Relaxed structures from a DFT study of these cases:
- an O vacancy near the interface of amorphous HfO2 on amorphous InGaZn4O7
- an O vacancy with added 2 H near the interface of amorphous HfO2 on amorphous InGaZn4O7

They can include metastable forms and reference structures, such as a clean host or a free molecule. Learned potentials proposed many of the starting structures, and made any amorphous part.

A periodic cell (Ga11H2Hf40In11O156Zn44, charge +3, net moment 1 μB), relaxed in r2SCAN:
264
Lattice="11 0 0 0 11 0 0 0 26.5684" pbc="T T T"
O 4.578 8.511 0.076
O 0.086 7.085 0.329
Zn 10.015 0.666 0.4
O 9.712 9.637 0.351
O 3.051 6.414 0.52
H 7.651 0.795 0.711
In 1.641 2.506 0.846
O 6.918 9.029 1.016
Zn 7.128 7.12 1.083
O 2.067 9.879 1.05
O 6.138 5.491 1.237
Zn 5.258 1.739 1.277
O 1.389 4.507 1.401
Zn 3.031 8.281 1.401
O 5.113 10.872 1.562
O 8.611 0.828 1.9
O 0.018 1.873 1.998
Zn 4.409 5.95 1.97
Zn 10.286 7.151 1.978
In 8.551 9.682 2.205
Zn 3.235 10.918 2.213
O 2.781 1.812 2.446
O 5.389 3.129 2.519
O 8.498 7.224 2.543
Zn 6.87 4.278 2.634
Zn 5.558 9.175 2.624
O 8.799 4.03 2.666
Ga 9.377 2.308 2.765
O 4.27 7.767 2.85
Zn 1.48 5.095 3.209
O 3.449 5.395 3.586
O 0.083 6.455 3.604
Zn 1.041 1.816 3.678
In 3.773 3.216 3.802
O 10.074 9.287 3.829
O 7.019 9.9 3.773
O 3.946 10.534 4.02
In 8.884 5.727 4.143
Zn 5.717 0.253 4.433
O 1.728 3.502 4.425
O 2.095 8.379 4.434
O 9.901 1.884 4.526
O 6.944 4.933 4.531
Ga 3.537 7.029 4.615
Ga 0.28 8.033 4.62
Zn 10.144 10.989 4.793
O 5.061 2.071 5.043
O 1.234 0.315 5.071
Zn 8.035 8.956 5.121
Ga 2.665 10.006 5.17
Zn 6.399 3.395 5.509
O 8.188 7.178 5.672
O 4.995 7.421 5.67
O 9.998 4.999 5.81
Zn 1.012 4.73 5.88
Zn 9.558 3.098 6.105
Zn 6.422 6.149 6.118
O 2.375 6.135 6.178
O 8.879 10.398 6.187
O 0.023 7.97 6.44
O 5.994 10.856 6.413
Ga 1.173 1.418 6.618
O 7.759 2.46 6.733
Zn 5.286 8.998 6.748
Zn 4.667 1.343 6.792
O 0.458 3.071 6.899
O 5.314 4.52 6.858
O 3.226 9.449 6.863
Ga 7.664 0.564 6.971
O 2.835 1.115 7.349
In 9.448 6.591 7.323
Zn 10.354 9.589 7.441
Zn 3.666 5.32 7.456
Zn 1.961 7.699 7.485
O 0.017 0.435 7.669
O 7.609 5.535 7.94
O 6.344 8.355 8.298
In 6.552 3.686 8.43
Ga 2.633 10.478 8.442
O 5.207 2.043 8.523
Zn 0.638 3.915 8.711
O 10.684 5.598 8.715
O 9.392 8.402 8.721
O 1.307 9.17 8.708
O 7.69 0.321 8.769
O 2.602 4.175 8.843
O 3.425 6.944 8.809
Zn 3.292 2.388 9.209
Ga 0.224 0.974 9.434
Zn 4.632 8.36 9.395
O 4.178 10.255 9.544
Zn 5.745 0.545 9.605
In 6.75 6.476 9.584
O 2.038 0.797 9.795
In 7.705 9.37 9.763
O 10.74 2.651 9.877
O 5.323 4.936 9.997
In 10.905 8.952 10.311
Zn 8.244 1.415 10.427
O 7.356 3.175 10.418
In 3.263 5.53 10.406
O 10.108 10.902 10.371
Ga 10.291 5.923 10.459
O 6.066 8.036 10.808
O 8.437 6.149 10.87
O 4.027 2.153 11.05
O 0.568 7.128 11.034
O 6.906 0.014 11.097
Zn 5.557 3.398 11.337
In 3.364 0.044 11.482
O 8.924 8.891 11.486
Zn 8.42 4.306 11.646
Zn 10.815 2.67 11.834
O 10.423 4.595 11.76
O 1.62 9.841 11.877
O 2.276 4.628 12.078
O 3.729 6.911 12.069
Zn 2.102 7.992 12.076
Zn 9.344 10.672 12.202
O 9.102 1.662 12.265
Zn 2.75 2.712 12.466
Zn 8.265 7.403 12.52
Ga 5.18 8.001 12.485
O 4.691 9.772 12.549
Zn 6.351 10.813 12.931
Zn 0.605 5.543 13.043
O 5.158 4.058 13.134
O 1.006 1.847 13.156
O 6.49 7.08 13.428
O 3.744 1.002 13.453
Zn 3.545 5.232 13.512
Zn 1.035 10.86 13.532
O 8.199 4.166 13.589
O 1.377 7.28 13.714
O 6.561 1.648 13.76
Ga 8.278 2.325 13.82
O 10.202 10.067 13.836
O 9.536 6.735 13.853
Zn 6.474 5.112 14.024
Zn 10.708 8.212 14.262
O 7.139 9.642 14.286
O 3.005 3.284 14.451
Zn 4.055 10.379 14.625
Hf 4.854 2.293 14.659
O 0.015 4.397 14.674
O 4.471 8.404 14.786
O 2.078 10.031 14.996
O 9.305 1.563 15.139
Hf 1.175 2.833 15.076
Hf 9.306 5.34 15.315
O 3.152 5.947 15.301
Hf 8.732 10.405 15.338
Hf 2.535 7.876 15.353
Hf 6.488 7.918 15.496
O 7.295 5.981 15.625
O 5.263 3.885 15.937
O 4.785 0.781 16.043
O 0.609 7.991 16.095
O 8.454 8.419 16.088
O 8.273 3.84 16.248
O 0.829 1.325 16.291
O 7.559 0.507 16.571
O 10.249 10.092 16.588
O 1.992 3.549 16.856
Hf 3.56 4.82 16.93
O 5.327 6.555 16.982
O 5.872 9.111 17.046
Hf 1.29 10.393 16.978
O 9.822 6.08 17.134
Hf 8.818 2.109 17.164
O 2.841 8.803 17.204
Hf 6.673 4.745 17.356
Hf 10.062 8.099 17.373
Hf 5.853 0.077 17.667
O 10.32 3.546 18.054
Hf 4.437 7.952 18.167
O 7.286 2.835 18.279
O 3 6.212 18.293
O 2.056 0.58 18.398
O 10.128 1.059 18.357
Hf 1.011 2.286 18.357
O 4.934 4.27 18.427
O 0.3 9.392 18.621
O 7.725 5.858 18.788
O 8.763 8.654 18.902
O 7.465 0.2 19.036
O 4.648 9.894 18.98
O 5.128 1.477 19.208
Hf 9.636 5.116 19.155
O 2.305 3.713 19.341
O 0.357 6.824 19.376
Hf 9.371 10.6 19.532
O 5.656 7.424 19.774
Hf 4.223 3.216 19.98
Hf 1.914 5.635 20.006
Hf 7.203 1.951 20.227
Hf 7.688 7.604 20.2
O 8.636 3.624 20.343
Hf 1.131 8.745 20.309
O 0.601 2.011 20.455
O 2.836 7.559 20.532
Hf 4.357 10.94 20.604
O 10.94 4.632 20.738
O 8.946 1.073 20.872
O 9.06 6.427 20.968
O 2.431 10.2 21.048
O 10.948 10.369 21.001
O 5.926 3.375 21.073
O 3.397 1.677 21.19
O 3.643 4.984 21.177
O 8.417 9.505 21.304
O 6.163 0.504 21.437
Hf 9.994 2.705 21.48
Hf 4.717 7.351 21.597
Hf 1.599 0.9 21.808
O 4.787 9.394 21.904
O 0.193 8.098 22.047
O 6.773 7.973 22.104
O 1.447 5.849 22.273
Hf 10.283 5.776 22.427
O 5.877 5.876 22.541
O 7.902 2.529 22.709
Hf 9.89 9.941 22.715
Hf 6.649 10.011 22.681
O 10.809 1.086 22.943
O 1.81 2.971 22.912
Hf 6.537 4.042 22.903
Hf 2.941 4.535 23.037
O 10.345 3.82 23.182
O 3.623 7.231 23.291
O 8.383 5.462 23.474
Hf 1.564 7.572 23.478
O 4.653 3.445 23.554
O 8.327 10.86 23.611
O 2.32 0.587 23.849
O 8.911 8.295 23.806
Hf 7.159 7.058 23.925
O 5.796 0.57 24.214
O 0.036 6.613 24.383
O 0.245 9.463 24.367
Hf 7.696 1.527 24.548
Hf 0.508 2.338 24.497
O 6.22 8.878 24.521
Hf 4.009 1.765 24.66
O 2.529 5.608 24.734
Zn 9.156 4.045 24.825
O 7.207 3.565 24.957
O 5.749 6.089 25.142
O 2.355 8.387 25.157
O 9.505 1.892 25.312
Hf 4.032 7.096 25.387
O 2.35 2.828 25.46
Hf 10.019 8.252 25.515
Hf 1.974 10.34 25.605
O 10.959 4.043 25.682
O 3.838 0.067 25.844
O 8.328 6.913 25.963
O 0.76 0.908 26.09
H 8.65 6.017 26.118
O 4.905 2.661 26.215
Zn 5.869 4.347 26.193
Hf 5.695 10.124 26.153
Hf 1.188 5.526 26.275
O 7.128 0.684 26.422

A periodic cell (Ga11H2Hf40In11O156Zn44, charge +3, net moment 1 μB), relaxed in r2SCAN:
264
Lattice="11 0 0 0 11 0 0 0 26.5684" pbc="T T T"
O 4.281 8.681 0.006
O 10.933 7.118 0.481
O 2.952 6.446 0.576
O 9.705 9.545 0.716
In 1.621 2.492 0.821
O 6.731 8.913 0.84
Zn 5.17 1.791 1.208
Zn 7.239 7.104 1.23
O 1.887 9.975 1.162
Zn 0.061 10.84 1.189
O 6.166 5.462 1.293
O 1.317 4.444 1.41
Zn 2.883 8.315 1.445
O 5.197 10.907 1.523
In 7.925 10.464 1.552
Zn 4.428 6.015 1.906
O 0.062 1.592 2.096
Zn 10.183 7.876 2.147
Zn 3.321 10.939 2.186
O 8.143 1.391 2.424
O 2.897 1.864 2.357
H 7.272 1.837 2.549
O 5.735 2.906 2.622
O 9.012 4.16 2.625
Zn 5.545 9.122 2.597
Zn 7.014 4.339 2.653
O 8.445 7.255 2.739
O 4.232 7.779 2.793
Ga 9.583 2.479 2.881
Zn 1.529 5.131 3.182
O 3.556 5.362 3.533
O 7.078 9.97 3.532
O 0.174 6.506 3.561
Zn 1.216 1.805 3.755
In 3.94 3.23 3.757
O 10.34 9.198 3.797
O 4.028 10.527 3.977
In 9.088 5.738 4.121
Zn 5.808 0.248 4.398
O 1.864 3.512 4.38
O 2.247 8.343 4.478
O 10.129 1.91 4.577
O 7.137 4.857 4.557
Ga 3.633 6.969 4.632
Zn 8.286 8.801 4.556
Ga 0.458 7.954 4.695
Zn 10.25 10.95 4.709
O 1.358 0.271 5.075
O 5.113 2.052 5.064
Ga 2.8 9.979 5.186
Zn 6.5 3.343 5.509
O 8.34 7.204 5.631
O 5.149 7.395 5.58
O 10.141 4.976 5.824
Zn 1.142 4.679 5.871
O 8.949 10.332 6.022
Zn 6.583 6.132 6.063
Zn 9.66 3.092 6.165
O 2.506 6.095 6.153
O 6.075 10.826 6.355
O 0.173 7.933 6.506
Ga 1.241 1.358 6.633
O 7.866 2.398 6.715
Zn 5.439 8.952 6.689
Zn 4.747 1.293 6.796
O 5.417 4.503 6.837
Ga 7.774 0.478 6.894
O 0.581 3.034 6.913
O 3.36 9.421 6.873
In 9.535 6.579 7.303
Zn 10.322 9.569 7.346
O 2.91 1.073 7.356
Zn 3.771 5.28 7.463
Zn 2.051 7.679 7.51
O 0.061 0.382 7.661
O 7.696 5.516 7.913
O 6.409 8.319 8.286
In 6.631 3.657 8.411
Ga 2.725 10.452 8.448
O 5.272 2.023 8.52
O 7.759 0.265 8.71
Zn 0.708 3.896 8.72
O 10.736 5.567 8.719
O 9.458 8.399 8.695
O 2.674 4.158 8.844
O 3.506 6.908 8.793
O 1.44 9.141 8.756
Zn 3.357 2.366 9.207
Ga 0.282 0.943 9.423
Zn 4.689 8.35 9.362
In 6.8 6.452 9.548
Zn 5.826 0.518 9.579
O 4.258 10.246 9.558
In 7.763 9.34 9.742
O 2.094 0.785 9.79
O 10.784 2.622 9.861
O 5.383 4.914 9.989
In 10.959 8.944 10.272
Zn 8.32 1.384 10.387
O 7.408 3.139 10.402
In 3.32 5.511 10.409
O 10.15 10.893 10.368
Ga 10.329 5.905 10.455
O 6.114 8.009 10.785
O 8.471 6.128 10.855
O 0.595 7.12 11.023
O 4.062 2.147 11.059
O 6.979 10.992 11.075
Zn 5.601 3.376 11.333
In 3.401 0.033 11.481
O 8.97 8.864 11.464
Zn 8.45 4.287 11.637
Zn 10.832 2.647 11.822
O 10.452 4.576 11.757
O 1.655 9.837 11.884
O 2.3 4.621 12.073
O 3.751 6.907 12.058
Zn 2.117 7.98 12.07
Zn 9.365 10.647 12.192
O 9.123 1.644 12.263
Ga 5.212 7.991 12.442
Zn 2.761 2.7 12.46
Zn 8.285 7.388 12.5
O 4.733 9.761 12.542
Zn 6.385 10.807 12.909
O 5.169 4.049 13.132
Zn 0.615 5.529 13.05
O 1.014 1.834 13.155
O 6.504 7.085 13.416
O 3.748 0.983 13.456
Zn 3.551 5.217 13.523
Zn 1.044 10.844 13.527
O 8.203 4.155 13.579
O 6.56 1.637 13.747
O 1.373 7.276 13.705
Ga 8.28 2.311 13.805
O 10.204 10.055 13.838
O 9.526 6.721 13.86
Zn 6.484 5.12 13.999
Zn 10.701 8.198 14.269
O 7.148 9.637 14.289
O 2.999 3.269 14.449
Zn 4.056 10.367 14.625
Hf 4.851 2.286 14.656
O 0.002 4.386 14.68
O 4.465 8.405 14.81
O 2.066 10.024 15.008
O 9.281 1.555 15.149
Hf 1.164 2.822 15.072
Hf 9.287 5.329 15.321
O 3.136 5.942 15.301
Hf 8.737 10.397 15.348
Hf 2.518 7.874 15.351
Hf 6.485 7.924 15.49
O 7.269 5.979 15.619
O 4.781 0.775 16.042
O 5.223 3.873 15.951
O 0.593 7.937 16.101
O 8.447 8.415 16.105
O 8.232 3.836 16.247
O 0.812 1.323 16.3
O 7.553 0.476 16.595
O 10.266 10.066 16.58
O 1.957 3.554 16.856
Hf 3.522 4.825 16.944
O 5.292 6.536 16.99
Hf 1.288 10.394 16.997
O 9.783 6.07 17.147
O 5.87 9.095 17.062
Hf 8.772 2.108 17.172
O 2.82 8.798 17.208
Hf 6.624 4.735 17.351
Hf 10.057 8.09 17.392
Hf 5.829 0.071 17.675
O 10.267 3.536 18.059
Hf 4.419 7.948 18.159
O 7.233 2.821 18.282
O 2.954 6.215 18.32
O 2.032 0.598 18.416
O 10.077 1.039 18.353
Hf 0.962 2.29 18.353
O 4.881 4.266 18.44
O 0.29 9.394 18.636
O 7.663 5.864 18.784
O 8.739 8.651 18.923
O 4.614 9.89 18.97
O 7.404 0.194 19.068
Hf 9.573 5.117 19.149
O 5.071 1.479 19.216
O 2.239 3.717 19.345
O 0.287 6.831 19.38
Hf 9.313 10.605 19.546
O 5.568 7.399 19.809
Hf 4.153 3.211 19.987
Hf 1.847 5.635 20.016
Hf 7.615 7.604 20.199
Hf 7.133 1.951 20.255
O 8.575 3.625 20.337
Hf 1.046 8.73 20.347
O 0.517 2.01 20.452
O 2.727 7.529 20.613
Hf 4.283 10.938 20.588
O 10.873 4.647 20.737
O 8.886 1.069 20.888
O 8.981 6.421 20.956
O 2.356 10.195 21.02
O 10.864 10.352 21.033
O 5.852 3.404 21.064
O 3.319 1.674 21.182
O 3.53 4.965 21.236
O 8.324 9.496 21.327
O 6.076 0.511 21.451
Hf 9.912 2.716 21.49
Hf 4.634 7.331 21.64
Hf 1.516 0.897 21.788
O 4.736 9.375 21.855
O 6.714 7.915 22.119
O 0.08 8.082 22.098
O 1.34 5.829 22.335
Hf 10.184 5.791 22.425
Hf 6.584 9.982 22.645
O 7.815 2.537 22.69
O 5.717 5.878 22.689
Hf 9.796 9.977 22.761
O 1.725 2.903 22.924
Hf 6.459 4.025 22.907
O 10.759 1.07 22.966
Hf 2.81 4.497 23.088
O 10.283 3.857 23.169
O 3.518 7.377 23.353
O 4.55 3.449 23.547
O 8.28 5.479 23.462
Hf 1.464 7.543 23.508
O 8.212 10.9 23.582
O 2.358 0.446 23.789
O 8.778 8.341 23.917
Hf 7.053 7.057 23.999
O 5.639 0.581 24.242
O 0.079 9.538 24.43
Hf 0.347 2.376 24.535
O 10.891 6.66 24.46
O 6.062 8.881 24.467
Hf 7.631 1.506 24.647
Hf 3.927 1.791 24.636
Zn 9.05 4.076 24.81
O 2.397 5.658 24.76
O 7.077 3.565 24.946
O 9.422 2.063 25.166
O 5.639 6.178 25.276
O 2.088 8.351 25.259
O 2.242 2.816 25.417
Hf 3.9 7.143 25.415
Hf 1.943 10.373 25.482
Hf 9.953 8.233 25.567
O 10.878 4.119 25.697
O 3.704 0.209 25.965
O 8.296 6.865 26.012
Hf 5.561 10.173 26.035
O 0.703 0.86 26.099
O 4.805 2.739 26.211
Zn 5.825 4.401 26.208
H 8.714 6.022 26.234
O 7.227 0.416 26.347
Hf 1.05 5.606 26.366

A periodic cell (Ga11H2Hf40In11O156Zn44, charge +3, net moment 1 μB), relaxed in r2SCAN:
264
Lattice="11 0 0 0 11 0 0 0 26.5684" pbc="T T T"
O 4.392 8.586 0.041
O 10.995 7.102 0.508
O 2.97 6.409 0.579
O 9.687 9.468 0.734
Zn 7.179 7.02 0.813
In 1.438 2.486 0.853
O 6.755 8.894 0.968
O 1.908 9.968 1.134
Zn 0.056 10.784 1.17
O 6.136 5.487 1.268
O 1.284 4.451 1.447
Zn 2.889 8.306 1.421
Zn 5.852 1.823 1.496
O 5.328 10.955 1.502
In 7.965 10.394 1.764
Zn 3.399 0.062 2.041
O 10.837 1.542 2.049
Zn 4.385 5.914 1.963
Zn 10.22 7.889 2.134
O 7.775 1.383 2.281
O 2.627 1.799 2.442
O 5.332 3.293 2.546
O 8.407 7.057 2.535
Zn 5.482 9.09 2.619
O 8.881 4.09 2.665
Zn 6.908 4.365 2.689
Ga 9.258 2.324 2.808
O 4.188 7.732 2.81
H 7.871 7.698 3.025
Zn 1.422 5.154 3.208
O 3.403 5.383 3.586
O 0.049 6.516 3.573
Zn 0.976 1.825 3.722
O 7.046 9.816 3.667
In 3.707 3.192 3.764
O 10.229 9.177 3.802
O 4.019 10.485 3.882
In 9.065 5.631 4.153
Zn 5.775 0.232 4.384
O 1.682 3.514 4.404
O 9.943 1.86 4.527
O 2.163 8.345 4.471
O 7.086 4.888 4.593
Ga 3.568 6.984 4.624
Ga 0.373 7.962 4.711
Zn 10.219 10.929 4.715
O 5.045 2.036 4.996
Zn 8.184 8.969 5.004
O 1.295 0.28 5.066
Ga 2.759 9.999 5.102
Zn 6.387 3.354 5.47
O 8.313 7.183 5.588
O 5.078 7.395 5.608
Zn 1.088 4.69 5.921
O 10.087 4.961 5.872
Zn 9.61 3.059 6.143
Zn 6.512 6.133 6.091
O 8.956 10.385 6.13
O 2.433 6.112 6.197
O 6.064 10.833 6.347
O 0.102 7.928 6.516
Ga 1.221 1.367 6.625
O 7.794 2.433 6.716
Zn 5.349 8.966 6.715
Zn 4.721 1.308 6.766
O 5.353 4.488 6.839
O 3.314 9.47 6.818
Ga 7.724 0.535 6.94
O 0.516 3.022 6.918
In 9.488 6.58 7.324
O 2.889 1.109 7.351
Zn 10.394 9.574 7.442
Zn 3.725 5.291 7.47
Zn 2.014 7.676 7.513
O 0.055 0.404 7.678
O 7.634 5.545 7.898
O 6.384 8.339 8.281
In 6.596 3.663 8.402
Ga 2.698 10.467 8.424
O 5.252 2.016 8.499
O 7.736 0.289 8.74
Zn 0.673 3.893 8.725
O 10.703 5.566 8.724
O 9.434 8.393 8.717
O 1.386 9.16 8.717
O 2.638 4.16 8.847
O 3.478 6.924 8.805
Zn 3.341 2.371 9.197
Ga 0.27 0.954 9.441
Zn 4.675 8.352 9.383
O 4.229 10.245 9.537
Zn 5.793 0.531 9.597
In 6.779 6.457 9.568
O 2.082 0.783 9.789
In 7.745 9.351 9.758
O 10.762 2.627 9.878
O 5.357 4.917 9.978
In 10.956 8.948 10.313
Zn 8.29 1.4 10.41
O 7.391 3.158 10.394
In 3.296 5.515 10.412
O 10.142 10.89 10.374
Ga 10.319 5.911 10.463
O 6.102 8.017 10.794
O 8.46 6.133 10.859
O 4.064 2.14 11.043
O 0.604 7.114 11.018
O 6.952 -0.001 11.086
Zn 5.591 3.386 11.331
In 3.391 0.029 11.478
O 8.96 8.87 11.479
Zn 8.441 4.291 11.643
Zn 10.827 2.655 11.837
O 10.444 4.582 11.762
O 1.643 9.824 11.871
O 2.295 4.616 12.073
O 3.756 6.9 12.061
Zn 2.127 7.975 12.083
Zn 9.359 10.656 12.203
O 9.115 1.649 12.267
Zn 2.771 2.696 12.454
Zn 8.289 7.39 12.518
Ga 5.21 7.989 12.47
O 4.724 9.758 12.53
Zn 6.373 10.807 12.924
O 1.024 1.824 13.141
O 5.173 4.049 13.125
Zn 0.612 5.532 13.058
O 6.512 7.077 13.424
O 3.762 0.978 13.45
Zn 3.553 5.208 13.523
Zn 1.049 10.838 13.53
O 8.205 4.155 13.582
O 1.388 7.27 13.715
O 6.567 1.639 13.756
Ga 8.286 2.314 13.823
O 10.214 10.052 13.837
O 9.55 6.717 13.855
Zn 6.482 5.109 14.018
Zn 10.717 8.198 14.282
O 7.156 9.639 14.29
O 3.01 3.262 14.433
Zn 4.067 10.368 14.633
Hf 4.86 2.283 14.663
O 0.009 4.378 14.672
O 4.484 8.401 14.791
O 2.085 10.013 14.997
O 9.302 1.552 15.149
Hf 1.175 2.814 15.062
Hf 9.302 5.328 15.323
O 3.158 5.934 15.302
Hf 8.747 10.396 15.349
Hf 2.543 7.865 15.361
Hf 6.497 7.918 15.504
O 7.291 5.975 15.622
O 5.246 3.878 15.937
O 4.796 0.775 16.051
O 0.62 7.948 16.106
O 8.465 8.41 16.097
O 8.256 3.827 16.243
O 0.837 1.31 16.28
O 7.569 0.482 16.594
O 10.279 10.065 16.577
O 1.978 3.544 16.833
Hf 3.542 4.816 16.949
O 5.321 6.552 16.988
Hf 1.309 10.388 16.989
O 9.813 6.072 17.141
O 5.884 9.102 17.064
Hf 8.8 2.105 17.183
O 2.853 8.805 17.207
Hf 6.654 4.734 17.356
Hf 10.078 8.095 17.393
Hf 5.857 0.073 17.687
O 10.302 3.533 18.05
Hf 4.441 7.946 18.179
O 10.124 1.041 18.348
Hf 1.001 2.285 18.342
O 7.278 2.842 18.299
O 2.987 6.219 18.303
O 2.068 0.594 18.393
O 4.915 4.263 18.428
O 0.314 9.398 18.633
O 7.696 5.859 18.774
O 8.756 8.667 18.904
O 4.66 9.889 18.999
O 7.453 0.219 19.067
Hf 9.608 5.119 19.14
O 5.121 1.476 19.23
O 2.287 3.726 19.304
O 0.345 6.839 19.368
Hf 9.359 10.607 19.55
O 5.608 7.397 19.812
Hf 4.188 3.211 19.982
Hf 1.891 5.635 20.015
Hf 7.654 7.613 20.195
Hf 7.186 1.964 20.277
Hf 1.107 8.733 20.334
O 0.598 2.01 20.446
O 8.634 3.637 20.355
O 2.799 7.534 20.574
Hf 4.347 10.95 20.615
O 10.937 4.647 20.718
O 8.951 1.092 20.879
O 9.053 6.437 20.904
O 2.418 10.197 21.027
O 10.924 10.349 21.027
O 5.889 3.427 21.059
O 3.364 1.684 21.182
O 3.556 4.925 21.224
O 8.374 9.509 21.303
O 6.144 0.508 21.475
Hf 10.009 2.721 21.471
Hf 4.677 7.374 21.652
Hf 1.583 0.89 21.811
O 4.787 9.398 21.905
O 6.765 7.913 22.103
O 0.149 8.071 22.076
O 1.393 5.837 22.337
Hf 10.227 5.787 22.394
O 7.784 2.512 22.647
O 5.695 5.901 22.693
Hf 6.667 9.961 22.654
Hf 9.867 9.943 22.754
O 10.799 1.079 22.949
O 1.739 2.926 22.949
Hf 6.471 4.092 22.892
Hf 2.864 4.486 23.084
O 10.302 3.865 23.163
O 8.296 5.472 23.349
O 3.534 7.369 23.352
Hf 1.484 7.549 23.538
O 4.6 3.436 23.623
O 8.292 10.901 23.58
O 2.362 0.474 23.805
O 8.874 8.328 23.783
Hf 7.153 7.058 24.026
O 5.741 0.566 24.33
O 0.146 9.46 24.407
Hf 7.664 1.611 24.477
Hf 0.401 2.346 24.529
O 10.936 6.595 24.47
O 6.161 8.883 24.487
Hf 4.062 1.808 24.846
O 2.448 5.616 24.77
O 7.156 3.639 24.898
Zn 9.125 4.185 24.863
O 9.436 2.091 25.111
O 5.685 6.152 25.275
O 2.179 8.344 25.276
Hf 3.934 7.083 25.411
Hf 1.92 10.361 25.442
O 2.345 2.748 25.533
Hf 9.905 8.075 25.569
O 10.973 4.051 25.712
O 8.3 6.926 25.824
H 8.279 10.609 25.854
O 3.74 0.087 25.965
O 0.667 0.836 26.086
Hf 5.588 10.1 26.077
O 7.558 0.14 26.225
Zn 5.904 4.358 26.235
O 5.173 2.529 26.325
Hf 1.098 5.591 26.381
